Relaxed structures from a DFT study of the etch step (*N)2(*NH)Si(OH) + HF(g) + NH3(g) → (*N)2SiF(OH)···*NH2 + NH3(g) (HF adding across the Si-N back bond (to *NH), with NH3 as the proton's relay) on β-Si3N4(0001) with 6.0 OH and 6.0 NH per nm²

They can include metastable forms, forms that only their symmetry keeps from distorting, and reference structures, such as a clean host or a free molecule. Many lattices were held, and may come from another functional. Learned potentials proposed many of the starting structures, and made any amorphous part.

A slab (1 F, 40 H, 61 N, 9 O and 45 Si atoms), relaxed in r2SCAN+rVV10 with the first 60 atoms held:
156
Lattice="13.1581 0 0 -6.5791 11.3953 0 0 0 25" pbc="T T F"
H 10.907 0.976 6
H 6.859 1.361 6
H 1.971 1.461 6
H 4.328 4.775 6
H 0.28 5.159 6
H 8.55 5.26 6
H -2.251 8.573 6
H 6.859 8.958 6
H 1.971 9.058 6
H 4.546 1.866 6.36
H -0.657 2.727 6.36
H 9.269 3.005 6.359
H -2.033 5.664 6.36
H 5.922 6.525 6.36
H 2.689 6.803 6.359
H 4.546 9.463 6.36
H -0.657 10.323 6.36
H -3.89 10.602 6.359
N 8.772 0 7.197
Si 10.487 0.212 7.197
Si 7.731 1.379 7.197
Si 1.52 2.207 7.197
N -0.203 2.392 7.197
N 4.609 2.426 7.197
N 8.752 2.779 7.197
N 2.193 3.798 7.197
Si 3.908 4.011 7.197
Si 1.152 5.177 7.197
Si 8.099 6.006 7.197
N -1.97 6.225 7.197
N 6.376 6.191 7.197
N 2.173 6.577 7.197
N -4.386 7.597 7.197
Si -2.672 7.809 7.197
Si 7.731 8.975 7.197
Si 1.52 9.804 7.197
N -0.203 9.989 7.197
N 4.609 10.023 7.197
N -4.406 10.375 7.197
N 4.386 0 8.649
N 10.985 1.02 8.649
N 1.97 1.372 8.649
N 6.783 1.406 8.649
Si 5.059 1.591 8.649
Si -1.152 2.42 8.649
Si 9.251 3.586 8.649
N -2.193 3.799 8.649
N 4.406 4.818 8.649
N 0.203 5.205 8.649
N 8.549 5.171 8.649
Si -1.52 5.389 8.649
Si 5.427 6.218 8.649
Si 2.672 7.384 8.649
N 4.386 7.597 8.649
N -2.173 8.617 8.649
N 1.97 8.969 8.649
N 6.782 9.003 8.649
Si 5.059 9.188 8.649
Si -1.152 10.017 8.649
Si -3.908 11.183 8.649
N 8.773 0.001 10.122
Si 10.494 0.194 10.097
Si 7.745 1.395 10.097
Si 1.504 2.207 10.09
N -0.22 2.391 10.097
N 4.617 2.413 10.101
N 8.767 2.795 10.101
N 2.193 3.793 10.116
Si 3.912 4 10.1
Si 1.159 5.182 10.098
Si 8.089 6.008 10.1
N -1.958 6.216 10.099
N 6.36 6.191 10.101
N 2.179 6.587 10.097
N -4.389 7.6 10.113
Si -2.67 7.801 10.096
Si 7.736 8.986 10.101
Si 1.505 9.807 10.097
N -0.22 9.998 10.098
N 4.612 10.001 10.1
N -4.393 10.386 10.096
N 1.939 1.362 11.539
N 6.806 1.429 11.55
N 8.562 5.195 11.543
N -2.192 8.621 11.537
N 1.942 8.972 11.548
N 10.999 0.988 11.55
Si 5.089 1.595 11.561
Si -1.173 2.406 11.552
Si 9.251 3.619 11.563
N 4.398 4.801 11.555
N 0.219 5.195 11.552
Si -1.503 5.396 11.565
Si 5.426 6.198 11.571
Si 2.664 7.401 11.556
N 6.797 9.033 11.554
Si 5.076 9.173 11.565
Si -1.167 10.006 11.557
Si -3.906 11.189 11.555
N 4.39 0.011 11.664
N -2.186 3.8 11.653
N 4.382 7.588 11.654
N 6.442 6.173 12.929
N -1.971 6.291 12.93
Si 10.471 0.216 13.017
Si 7.742 1.365 13.015
Si 1.526 2.213 12.979
N -0.177 2.418 12.966
N 4.583 2.455 12.974
N 8.764 2.737 12.961
Si 3.894 4.03 13.016
Si 1.146 5.152 13.004
Si 8.134 6.018 13.025
N 2.171 6.527 12.963
Si -2.684 7.824 13.01
Si 7.718 8.95 13.03
Si 1.534 9.813 13.014
N -0.167 10.021 12.962
N 4.558 10.03 12.968
N -4.396 10.34 12.979
N 2.192 3.777 13.122
N -4.38 7.61 13.142
N 2.194 11.394 13.156
H 4.115 1.819 13.618
H 9.518 2.685 13.645
H -0.467 3.168 13.597
H 2.953 6.454 13.613
H 4.096 9.405 13.63
H -3.593 10.183 13.593
H -0.475 10.733 13.625
H -1.897 5.784 13.806
H 5.96 6.335 13.808
H 1.908 0.363 14.079
H 11.864 1.428 14.156
H 6.035 1.999 14.199
H 1.841 8.028 14.239
H -1.302 8.981 14.241
H 6.009 9.586 14.225
O 10.965 1.08 14.314
O 2.015 1.327 14.287
O 6.75 1.347 14.316
H 8.373 4.266 14.302
O 4.325 4.907 14.33
O 0.163 5.107 14.319
O -2.23 8.703 14.315
O 2.045 8.976 14.32
O 6.766 8.988 14.348
O 8.612 5.204 14.352
H 3.636 4.919 15.033
H 0.734 5.082 15.117
H 2.035 2.048 15.95
F 2.241 4.937 16.02
H 2.147 3.828 16.426
N 2.04 2.652 16.789
H 1.176 2.502 17.301
H 2.813 2.382 17.388

A slab (1 F, 40 H, 61 N, 9 O and 45 Si atoms), relaxed in r2SCAN+rVV10 with the first 60 atoms held:
156
Lattice="13.1581 0 0 -6.5791 11.3953 0 0 0 25" pbc="T T F"
H 10.907 0.976 6
H 6.859 1.361 6
H 1.971 1.461 6
H 4.328 4.775 6
H 0.28 5.159 6
H 8.55 5.26 6
H -2.251 8.573 6
H 6.859 8.958 6
H 1.971 9.058 6
H 4.546 1.866 6.36
H -0.657 2.727 6.36
H 9.269 3.005 6.359
H -2.033 5.664 6.36
H 5.922 6.525 6.36
H 2.689 6.803 6.359
H 4.546 9.463 6.36
H -0.657 10.323 6.36
H -3.89 10.602 6.359
N 8.772 0 7.197
Si 10.487 0.212 7.197
Si 7.731 1.379 7.197
Si 1.52 2.207 7.197
N -0.203 2.392 7.197
N 4.609 2.426 7.197
N 8.752 2.779 7.197
N 2.193 3.798 7.197
Si 3.908 4.011 7.197
Si 1.152 5.177 7.197
Si 8.099 6.006 7.197
N -1.97 6.225 7.197
N 6.376 6.191 7.197
N 2.173 6.577 7.197
N -4.386 7.597 7.197
Si -2.672 7.809 7.197
Si 7.731 8.975 7.197
Si 1.52 9.804 7.197
N -0.203 9.989 7.197
N 4.609 10.023 7.197
N -4.406 10.375 7.197
N 4.386 0 8.649
N 10.985 1.02 8.649
N 1.97 1.372 8.649
N 6.783 1.406 8.649
Si 5.059 1.591 8.649
Si -1.152 2.42 8.649
Si 9.251 3.586 8.649
N -2.193 3.799 8.649
N 4.406 4.818 8.649
N 0.203 5.205 8.649
N 8.549 5.171 8.649
Si -1.52 5.389 8.649
Si 5.427 6.218 8.649
Si 2.672 7.384 8.649
N 4.386 7.597 8.649
N -2.173 8.617 8.649
N 1.97 8.969 8.649
N 6.782 9.003 8.649
Si 5.059 9.188 8.649
Si -1.152 10.017 8.649
Si -3.908 11.183 8.649
N 8.77 0 10.117
Si 10.489 0.203 10.104
Si 7.743 1.393 10.096
Si 1.509 2.211 10.09
N -0.216 2.387 10.091
N 4.62 2.411 10.1
N 8.763 2.796 10.102
N 2.196 3.798 10.12
Si 3.915 3.998 10.098
Si 1.157 5.186 10.107
Si 8.084 6.009 10.1
N -1.962 6.211 10.1
N 6.358 6.2 10.098
N 2.185 6.586 10.099
N 8.768 7.598 10.12
Si -2.668 7.796 10.097
Si 7.737 8.988 10.099
Si 1.506 9.805 10.097
N -0.219 9.991 10.098
N 4.61 10.008 10.099
N -4.391 10.386 10.096
N 1.976 1.377 11.531
N 6.807 1.429 11.55
N 4.423 4.792 11.55
N -2.189 8.611 11.541
N 1.944 8.968 11.547
Si -3.893 11.201 11.545
N 10.986 0.999 11.562
Si 5.09 1.59 11.559
Si -1.161 2.408 11.55
Si 9.249 3.618 11.563
N -2.192 3.798 11.644
N 0.224 5.21 11.561
N 8.519 5.184 11.555
Si -1.497 5.389 11.57
Si 5.416 6.208 11.561
Si 2.657 7.393 11.567
N 6.795 9.047 11.552
Si 5.069 9.185 11.56
Si -1.162 9.996 11.558
N 4.401 0.003 11.657
N 4.381 7.596 11.661
N -0.139 2.42 12.904
N -2.024 6.267 12.928
Si 10.481 0.225 13.033
Si 7.743 1.356 13.013
Si 1.537 2.226 12.973
N 4.581 2.444 12.971
N 8.75 2.742 12.963
Si 3.899 4.022 13.016
Si 1.132 5.153 13.049
Si 8.126 6.035 13.022
N 6.415 6.237 12.963
N 2.174 6.521 12.972
Si -2.69 7.818 13.01
Si 7.727 8.984 13.019
Si 1.534 9.811 13.009
N -0.167 10.007 12.965
N 4.555 10.028 12.979
N -4.379 10.357 12.979
N -4.395 7.628 13.148
N 2.195 11.389 13.129
N 2.207 3.79 13.153
H 4.119 1.817 13.629
H 2.945 6.438 13.636
H 6.107 6.954 13.621
H 4.038 9.403 13.601
H -3.569 10.183 13.581
H -0.48 10.713 13.633
H -0.591 2.833 13.725
H 9.447 2.802 13.7
H -2.064 5.724 13.785
H 1.933 0.358 14.016
H 5.947 9.573 14.108
H 6.034 1.969 14.221
H 5.284 5.221 14.206
H 1.842 8.031 14.242
O 1.989 1.317 14.287
O 6.763 1.331 14.323
H 8.334 4.296 14.343
O 4.376 4.885 14.319
O -2.243 8.698 14.316
H -1.307 8.951 14.268
O 2.057 8.978 14.315
O 6.73 9.016 14.312
O 11.003 0.922 14.408
O 8.589 5.228 14.359
O 0.233 5.273 14.387
H 11.119 1.881 14.586
H -0.351 4.563 14.727
F -1.404 3.306 15.17
H 0.832 1.409 15.621
H -0.583 2.357 15.912
H 12.528 0.684 15.982
N -0.023 1.472 16.216
H 0.213 1.469 17.202

A slab (1 F, 37 H, 60 N, 9 O and 45 Si atoms), relaxed in r2SCAN+rVV10 with the first 60 atoms held:
152
Lattice="13.1581 0 0 -6.5791 11.3953 0 0 0 25" pbc="T T F"
H 10.907 0.976 6
H 6.859 1.361 6
H 1.971 1.461 6
H 4.328 4.775 6
H 0.28 5.159 6
H 8.55 5.26 6
H -2.251 8.573 6
H 6.859 8.958 6
H 1.971 9.058 6
H 4.546 1.866 6.36
H -0.657 2.727 6.36
H 9.269 3.005 6.359
H -2.033 5.664 6.36
H 5.922 6.525 6.36
H 2.689 6.803 6.359
H 4.546 9.463 6.36
H -0.657 10.323 6.36
H -3.89 10.602 6.359
N 8.772 0 7.197
Si 10.487 0.212 7.197
Si 7.731 1.379 7.197
Si 1.52 2.207 7.197
N -0.203 2.392 7.197
N 4.609 2.426 7.197
N 8.752 2.779 7.197
N 2.193 3.798 7.197
Si 3.908 4.011 7.197
Si 1.152 5.177 7.197
Si 8.099 6.006 7.197
N -1.97 6.225 7.197
N 6.376 6.191 7.197
N 2.173 6.577 7.197
N -4.386 7.597 7.197
Si -2.672 7.809 7.197
Si 7.731 8.975 7.197
Si 1.52 9.804 7.197
N -0.203 9.989 7.197
N 4.609 10.023 7.197
N -4.406 10.375 7.197
N 4.386 0 8.649
N 10.985 1.02 8.649
N 1.97 1.372 8.649
N 6.783 1.406 8.649
Si 5.059 1.591 8.649
Si -1.152 2.42 8.649
Si 9.251 3.586 8.649
N -2.193 3.799 8.649
N 4.406 4.818 8.649
N 0.203 5.205 8.649
N 8.549 5.171 8.649
Si -1.52 5.389 8.649
Si 5.427 6.218 8.649
Si 2.672 7.384 8.649
N 4.386 7.597 8.649
N -2.173 8.617 8.649
N 1.97 8.969 8.649
N 6.782 9.003 8.649
Si 5.059 9.188 8.649
Si -1.152 10.017 8.649
Si -3.908 11.183 8.649
Si 10.502 0.194 10.102
Si 7.742 1.382 10.091
Si 1.523 2.196 10.135
N -0.22 2.403 10.116
N 4.618 2.417 10.088
N 8.761 2.785 10.091
N 2.189 3.793 10.11
Si 3.906 3.997 10.091
Si 1.158 5.18 10.094
Si 8.071 6.009 10.098
N -1.973 6.213 10.085
N 6.345 6.186 10.107
N 2.181 6.585 10.096
N 8.769 7.592 10.119
Si -2.67 7.8 10.097
Si 7.741 8.985 10.098
Si 1.504 9.799 10.1
N -0.216 9.991 10.096
N 4.627 10.008 10.108
N -4.384 10.376 10.089
N 2.204 11.39 10.131
N 6.805 1.425 11.538
Si 5.083 1.587 11.541
Si -1.221 2.453 11.519
Si 9.207 3.614 11.549
N 0.2 5.203 11.538
Si -1.519 5.41 11.546
N -2.146 8.573 11.546
N 4.406 0.005 11.616
N 11.001 1.008 11.576
N 1.953 1.359 11.583
N 10.922 3.828 11.618
N 4.379 4.785 11.551
N 8.482 5.169 11.552
Si 5.395 6.183 11.573
Si 2.666 7.39 11.56
N 1.935 8.958 11.55
N 6.811 9.007 11.553
Si 5.097 9.174 11.571
Si -1.17 9.995 11.557
Si -3.894 11.182 11.554
N 4.384 7.592 11.663
N 8.756 2.716 12.948
N -4.257 10.217 12.895
Si 10.449 0.191 12.999
Si 7.72 1.348 13.005
N 4.58 2.43 12.951
Si 3.798 3.961 12.983
Si 1.164 5.115 12.992
Si 8.085 6.002 13.028
N -2.033 6.242 12.955
N 6.378 6.194 12.99
N 2.183 6.496 12.956
Si -2.709 7.834 13.025
Si 7.766 8.966 13.017
Si 1.518 9.791 13.014
N -0.178 10.007 12.967
N 4.552 10.03 12.965
N -0.312 2.612 13.065
N 2.101 3.694 13.111
Si 1.418 1.945 13.171
N 8.754 7.565 13.154
N 2.177 11.376 13.151
F 0.51 0.529 13.498
H -0.433 3.555 13.455
H 4.079 1.779 13.56
H 9.521 2.662 13.617
H -2.506 5.619 13.61
H 2.955 6.399 13.618
H 6.069 6.909 13.649
H 4.131 9.392 13.639
H -0.496 10.705 13.64
H -0.835 2.006 13.721
H -3.877 10.546 13.777
H 5.988 1.948 14.182
H 8.386 4.205 14.236
H 5.169 5.121 14.25
H -0.57 5.797 14.158
H 1.864 8.01 14.247
O 10.926 1.125 14.285
O 6.742 1.34 14.312
O 4.245 4.823 14.31
O 0.141 5.137 14.279
O 8.609 5.146 14.319
H -1.287 8.932 14.269
O 2.045 8.963 14.321
O 6.795 8.992 14.328
H 6.206 9.76 14.303
O -2.197 8.61 14.36
O 2.328 1.555 14.528
H 2.65 2.338 14.988
H 10.681 0.807 15.159

A slab (1 F, 37 H, 60 N, 9 O and 45 Si atoms), relaxed in r2SCAN+rVV10 with the first 60 atoms held:
152
Lattice="13.1581 0 0 -6.5791 11.3953 0 0 0 25" pbc="T T F"
H 10.907 0.976 6
H 6.859 1.361 6
H 1.971 1.461 6
H 4.328 4.775 6
H 0.28 5.159 6
H 8.55 5.26 6
H -2.251 8.573 6
H 6.859 8.958 6
H 1.971 9.058 6
H 4.546 1.866 6.36
H -0.657 2.727 6.36
H 9.269 3.005 6.359
H -2.033 5.664 6.36
H 5.922 6.525 6.36
H 2.689 6.803 6.359
H 4.546 9.463 6.36
H -0.657 10.323 6.36
H -3.89 10.602 6.359
N 8.772 0 7.197
Si 10.487 0.212 7.197
Si 7.731 1.379 7.197
Si 1.52 2.207 7.197
N -0.203 2.392 7.197
N 4.609 2.426 7.197
N 8.752 2.779 7.197
N 2.193 3.798 7.197
Si 3.908 4.011 7.197
Si 1.152 5.177 7.197
Si 8.099 6.006 7.197
N -1.97 6.225 7.197
N 6.376 6.191 7.197
N 2.173 6.577 7.197
N -4.386 7.597 7.197
Si -2.672 7.809 7.197
Si 7.731 8.975 7.197
Si 1.52 9.804 7.197
N -0.203 9.989 7.197
N 4.609 10.023 7.197
N -4.406 10.375 7.197
N 4.386 0 8.649
N 10.985 1.02 8.649
N 1.97 1.372 8.649
N 6.783 1.406 8.649
Si 5.059 1.591 8.649
Si -1.152 2.42 8.649
Si 9.251 3.586 8.649
N -2.193 3.799 8.649
N 4.406 4.818 8.649
N 0.203 5.205 8.649
N 8.549 5.171 8.649
Si -1.52 5.389 8.649
Si 5.427 6.218 8.649
Si 2.672 7.384 8.649
N 4.386 7.597 8.649
N -2.173 8.617 8.649
N 1.97 8.969 8.649
N 6.782 9.003 8.649
Si 5.059 9.188 8.649
Si -1.152 10.017 8.649
Si -3.908 11.183 8.649
Si 10.505 0.186 10.099
Si 7.752 1.375 10.086
Si 1.506 2.181 10.147
N -0.221 2.408 10.089
N 4.625 2.422 10.094
N 8.763 2.785 10.091
N 2.186 3.777 10.134
Si 3.901 4 10.098
Si 1.159 5.17 10.094
Si 8.08 6.015 10.095
N -1.953 6.224 10.091
N 6.351 6.181 10.105
N 2.175 6.579 10.09
N -4.385 7.6 10.115
Si -2.666 7.807 10.099
Si 7.744 8.993 10.101
Si 1.503 9.798 10.099
N -0.219 9.999 10.099
N 4.625 10 10.106
N -4.385 10.389 10.1
N 2.209 11.384 10.119
N 6.829 1.395 11.535
Si 5.115 1.609 11.548
Si -1.225 2.449 11.476
Si 9.216 3.62 11.544
N 0.217 5.185 11.55
N 8.529 5.189 11.539
Si -1.505 5.407 11.547
N -2.153 8.597 11.549
N 1.936 8.954 11.547
N 11.018 0.992 11.563
N 1.872 1.336 11.624
N 10.929 3.829 11.603
N 4.337 4.821 11.553
Si 5.404 6.185 11.571
Si 2.664 7.383 11.551
N 6.805 9.007 11.552
Si 5.092 9.159 11.563
Si -1.169 10.02 11.564
Si -3.912 11.194 11.581
N 4.395 0.03 11.657
N 4.379 7.585 11.655
N 4.729 2.535 12.935
N -0.271 2.6 12.946
N 8.774 2.72 12.944
N 6.415 6.153 12.938
N 2.187 6.481 12.949
N -4.362 10.267 12.934
Si 10.487 0.188 13.018
Si 7.754 1.345 13.001
Si 3.853 3.992 13.001
Si 1.176 5.096 13.008
Si 8.099 6.004 13.017
N -2.005 6.247 12.963
Si -2.693 7.83 13.018
Si 7.739 8.935 13.026
Si 1.536 9.801 13.009
N -0.164 10.021 12.969
N 4.575 10.011 12.971
N 8.776 7.571 13.15
N 2.212 11.378 13.137
Si 1.519 1.987 13.25
N 2.145 3.676 13.223
H -0.408 3.529 13.357
H 4.301 1.887 13.599
H -0.815 2.036 13.607
H -2.496 5.625 13.609
H 2.973 6.416 13.597
H 4.087 9.386 13.616
H -0.467 10.734 13.636
H 9.505 2.722 13.652
H -3.711 10.35 13.709
H 5.942 6.381 13.805
F 2.853 1.368 14.105
H 6.105 2.013 14.237
H -0.566 5.771 14.157
H 1.856 8.006 14.218
H -1.297 8.987 14.236
H 6.025 9.558 14.204
O 0.623 1 14.347
O 11 1.017 14.34
O 6.79 1.326 14.319
H 8.351 4.249 14.308
O 4.301 4.926 14.298
O 0.151 5.118 14.29
O 8.634 5.175 14.323
O -2.207 8.661 14.334
O 2.06 8.953 14.306
O 6.779 8.962 14.343
H 11.881 0.764 14.679
H 1.196 0.376 14.803
H 3.816 4.707 15.101
